Relaxed structures: P63mc AlN(11-20) on Fd-3m C(110)

2 cells of AlN(11-20) on 6 of C(110), with [0001] along [1-10]; the film is strained by +1.2% and −0.6% in the plane and +0.0% along its normal. The learned potential PET-MAD placed the film on the substrate, for up to three pairs of terminations. DFT then relaxed up to 6 Å on each side of the interface, with the rest of the substrate held and the rest of the film rigid, and the same atoms of each slab alone.

The interface (48 Al, 132 C, 12 H and 48 N atoms), relaxed in r2SCAN+rVV10:
240
Lattice="5.0329 0 0 0 10.6764 0 0 0 46.08" pbc="T T F"
H 2.515 1.197 7.021
H 5.032 1.197 7.021
H 1.258 3.25 7.021
H 3.774 3.25 7.021
H 2.515 4.755 7.021
H 5.032 4.755 7.021
H 1.258 6.809 7.021
H 3.774 6.809 7.021
H 2.515 8.314 7.021
H 5.032 8.314 7.021
H 1.258 10.368 7.021
H 3.774 10.368 7.021
C 0 1.797 7.932
C 2.516 1.797 7.932
C 1.258 2.65 7.932
C 3.775 2.65 7.932
C 0 5.356 7.932
C 2.516 5.356 7.932
C 1.258 6.209 7.932
C 3.775 6.209 7.932
C 0 8.915 7.932
C 2.516 8.915 7.932
C 1.258 9.768 7.932
C 3.775 9.768 7.932
C 1.258 0.003 9.16
C 3.774 0.003 9.16
C 0 0.886 9.161
C 2.516 0.886 9.161
C 1.258 3.561 9.16
C 3.774 3.561 9.16
C 0 4.444 9.161
C 2.516 4.444 9.161
C 1.258 7.12 9.16
C 3.774 7.12 9.16
C 0 8.003 9.161
C 2.516 8.003 9.161
C 0 1.778 10.417
C 2.517 1.778 10.417
C 1.258 2.669 10.416
C 3.774 2.669 10.416
C 0 5.337 10.417
C 2.517 5.337 10.417
C 1.258 6.227 10.416
C 3.774 6.227 10.416
C 0 8.896 10.417
C 2.517 8.896 10.417
C 1.258 9.786 10.416
C 3.774 9.786 10.416
C 1.258 0 11.671
C 3.775 0 11.671
C 0 0.89 11.671
C 2.517 0.89 11.671
C 1.258 3.559 11.671
C 3.775 3.559 11.671
C 0 4.449 11.671
C 2.517 4.449 11.671
C 1.258 7.118 11.671
C 3.775 7.118 11.671
C 0 8.007 11.671
C 2.517 8.007 11.671
C 0 1.779 12.929
C 2.517 1.779 12.929
C 1.258 2.669 12.929
C 3.775 2.669 12.929
C 0 5.338 12.929
C 2.517 5.338 12.929
C 1.258 6.228 12.929
C 3.775 6.228 12.929
C 0 8.897 12.929
C 2.517 8.897 12.929
C 1.258 9.787 12.929
C 3.775 9.787 12.929
C 1.258 0 14.188
C 3.775 0 14.188
C 0 0.89 14.188
C 2.517 0.89 14.188
C 1.258 3.559 14.188
C 3.775 3.559 14.188
C 0 4.449 14.188
C 2.517 4.449 14.188
C 1.258 7.118 14.188
C 3.775 7.118 14.188
C 0 8.007 14.188
C 2.517 8.007 14.188
C 0 1.779 15.446
C 2.517 1.779 15.446
C 1.258 2.669 15.446
C 3.775 2.669 15.446
C 0 5.338 15.446
C 2.517 5.338 15.446
C 1.258 6.228 15.446
C 3.775 6.228 15.446
C 0 8.897 15.446
C 2.517 8.897 15.446
C 1.258 9.787 15.446
C 3.775 9.787 15.446
C 1.258 0 16.704
C 3.775 0 16.704
C 0 0.89 16.704
C 2.517 0.89 16.704
C 1.258 3.559 16.704
C 3.775 3.559 16.704
C 0 4.449 16.704
C 2.517 4.449 16.704
C 1.258 7.118 16.704
C 3.775 7.118 16.704
C 0 8.007 16.704
C 2.517 8.007 16.704
C 2.533 1.783 17.923
C 3.76 2.673 17.932
C 2.531 8.898 17.946
C 3.803 9.793 17.946
C 0.018 1.788 17.957
C 1.254 2.676 17.957
C 2.488 5.347 17.983
C 4.996 5.305 17.999
C 1.228 6.22 17.977
C 3.762 6.211 17.96
C 0.019 8.91 17.985
C 1.301 9.798 17.989
C 3.855 0.011 19.184
C 0.092 0.883 19.208
C 2.675 0.96 19.204
C 3.595 3.478 19.234
C 2.44 4.445 19.233
C 1.234 7.122 19.224
C 3.744 7.145 19.234
C 2.5 8.01 19.185
C 1.36 0.05 19.281
C 1.219 3.558 19.279
C 4.941 4.358 19.312
C 0.004 8.011 19.262
C 2.952 2.165 20.194
C 3.695 6.153 20.32
C 0.262 1.716 20.415
C 2.562 8.875 20.397
C 3.802 9.791 20.375
C 1.494 2.594 20.469
C 1.178 6.312 20.507
C 2.389 5.465 20.625
C 4.94 5.451 20.554
C 5.008 8.945 20.555
C 1.377 9.816 20.581
C 4.22 2.114 21.118
Al 1.597 7.989 21.918
N 2.329 4.831 22.039
N 4.798 8.378 21.992
N 1.734 10.329 21.971
Al 1.421 3.161 22.247
Al 4.161 4.74 22.217
Al 3.661 10.202 22.183
N 4.496 2.941 22.283
Al 4.096 7.488 23.489
Al 1.241 0.382 23.55
Al 1.584 5.726 23.603
N 2.205 7.462 23.607
N 4.397 0.359 23.679
N 1.965 2.159 23.7
N 4.726 5.691 23.683
Al 3.833 2.105 23.786
Al 1.469 8.369 25.116
N 4.594 8.352 25.118
N 1.99 10.165 25.119
Al 1.415 3.041 25.239
N 4.552 3.039 25.243
N 2.103 4.809 25.168
Al 4.007 4.83 25.213
Al 3.897 10.113 25.195
Al 1.419 0.34 26.71
N 4.543 0.343 26.726
N 2.039 2.127 26.749
Al 1.468 5.718 26.722
N 4.595 5.709 26.749
N 2.07 7.501 26.705
Al 3.983 7.489 26.698
Al 3.94 2.128 26.764
Al 1.444 3.029 28.279
N 4.569 3.027 28.279
N 2.052 4.812 28.279
Al 3.959 4.81 28.279
Al 1.444 8.367 28.279
N 4.569 8.365 28.279
Al 3.959 10.148 28.279
N 2.052 10.15 28.279
Al 1.444 0.36 29.83
N 4.569 0.357 29.83
N 2.052 2.143 29.83
Al 3.959 2.141 29.83
Al 1.444 5.698 29.83
N 4.569 5.696 29.83
N 2.052 7.481 29.83
Al 3.959 7.479 29.83
Al 1.444 3.029 31.381
N 4.569 3.027 31.38
N 2.052 4.812 31.381
Al 3.959 4.81 31.381
Al 1.444 8.367 31.381
N 4.569 8.365 31.38
Al 3.959 10.148 31.381
N 2.052 10.15 31.381
Al 1.444 0.36 32.932
N 4.569 0.357 32.931
N 2.052 2.143 32.932
Al 3.959 2.141 32.932
Al 1.444 5.698 32.932
N 4.569 5.696 32.931
N 2.052 7.481 32.932
Al 3.959 7.479 32.932
Al 1.443 3.032 34.477
N 4.571 3.027 34.478
N 2.055 4.811 34.478
Al 3.959 4.808 34.477
Al 1.443 8.37 34.477
N 4.571 8.365 34.478
N 2.055 10.15 34.478
Al 3.959 10.146 34.477
N 4.567 0.349 36.03
Al 1.443 0.364 36.01
Al 3.958 2.136 36.011
N 2.049 2.151 36.029
Al 1.443 5.702 36.01
N 4.567 5.688 36.03
N 2.049 7.49 36.029
Al 3.958 7.474 36.011
Al 1.453 3.042 37.62
N 4.58 3.027 37.585
N 2.063 4.811 37.585
Al 3.969 4.797 37.622
Al 1.453 8.381 37.62
N 4.58 8.366 37.585
N 2.063 10.149 37.585
Al 3.969 10.136 37.622
Al 1.347 0.523 38.931
Al 3.863 1.977 38.93
Al 1.347 5.861 38.931
Al 3.863 7.316 38.93
N 4.616 0.363 39.097
N 2.099 2.138 39.097
N 4.616 5.701 39.097
N 2.099 7.476 39.097

The strained slab of P63mc AlN(11-20) alone (48 Al and 48 N atoms), relaxed in r2SCAN+rVV10:
96
Lattice="5.0329 0 0 0 10.6764 0 0 0 30.24" pbc="T T F"
N 4.613 3.033 6.61
N 2.097 4.811 6.61
N 4.613 8.371 6.61
N 2.097 10.149 6.61
Al 1.349 3.191 6.778
Al 3.865 4.653 6.779
Al 1.349 8.529 6.778
Al 3.865 9.991 6.778
Al 1.456 0.375 8.094
N 4.583 0.359 8.135
N 2.066 2.146 8.135
Al 3.972 2.131 8.094
Al 1.456 5.713 8.094
N 4.583 5.697 8.135
N 2.066 7.485 8.135
Al 3.972 7.469 8.094
Al 1.445 3.036 9.704
N 4.568 3.02 9.689
N 2.051 4.824 9.689
Al 3.961 4.808 9.704
Al 1.445 8.374 9.704
N 4.567 8.358 9.689
Al 3.962 10.146 9.704
N 2.051 10.162 9.689
Al 1.445 0.363 11.24
N 4.572 0.36 11.245
N 2.055 2.146 11.245
Al 3.962 2.143 11.241
Al 1.445 5.701 11.241
N 4.571 5.698 11.245
N 2.055 7.484 11.245
Al 3.962 7.481 11.241
Al 1.445 3.032 12.794
N 4.57 3.029 12.794
N 2.053 4.815 12.795
Al 3.961 4.812 12.794
Al 1.445 8.37 12.794
N 4.57 8.367 12.794
N 2.053 10.153 12.795
Al 3.961 10.15 12.794
Al 1.445 0.362 14.345
N 4.57 0.36 14.345
N 2.053 2.146 14.345
Al 3.961 2.143 14.345
Al 1.445 5.701 14.345
N 4.57 5.698 14.345
N 2.053 7.484 14.345
Al 3.961 7.481 14.345
Al 1.445 3.032 15.896
N 4.57 3.029 15.896
N 2.053 4.815 15.896
Al 3.961 4.812 15.896
Al 1.445 8.37 15.896
N 4.57 8.367 15.896
N 2.053 10.153 15.896
Al 3.961 10.15 15.896
Al 1.445 0.362 17.447
N 4.57 0.36 17.447
N 2.053 2.146 17.447
Al 3.961 2.143 17.447
Al 1.445 5.701 17.447
N 4.57 5.698 17.447
N 2.053 7.484 17.447
Al 3.961 7.481 17.447
Al 1.444 3.034 18.992
N 4.572 3.03 18.994
N 2.056 4.814 18.994
Al 3.96 4.81 18.993
Al 1.444 8.372 18.992
N 4.572 8.368 18.994
Al 3.96 10.148 18.993
N 2.056 10.152 18.994
Al 1.445 0.366 20.526
N 4.568 0.352 20.545
Al 3.96 2.139 20.526
N 2.05 2.154 20.545
Al 1.445 5.705 20.526
N 4.568 5.69 20.545
N 2.05 7.492 20.545
Al 3.96 7.477 20.526
Al 1.454 3.045 22.136
N 4.581 3.03 22.1
N 2.065 4.814 22.1
Al 3.97 4.8 22.137
Al 1.454 8.383 22.136
N 4.581 8.368 22.1
Al 3.97 10.138 22.137
N 2.065 10.152 22.1
Al 1.349 0.525 23.446
Al 3.864 1.98 23.446
Al 1.349 5.863 23.446
Al 3.864 7.318 23.446
N 4.617 0.365 23.613
N 2.1 2.14 23.613
N 4.617 5.703 23.613
N 2.1 7.478 23.613
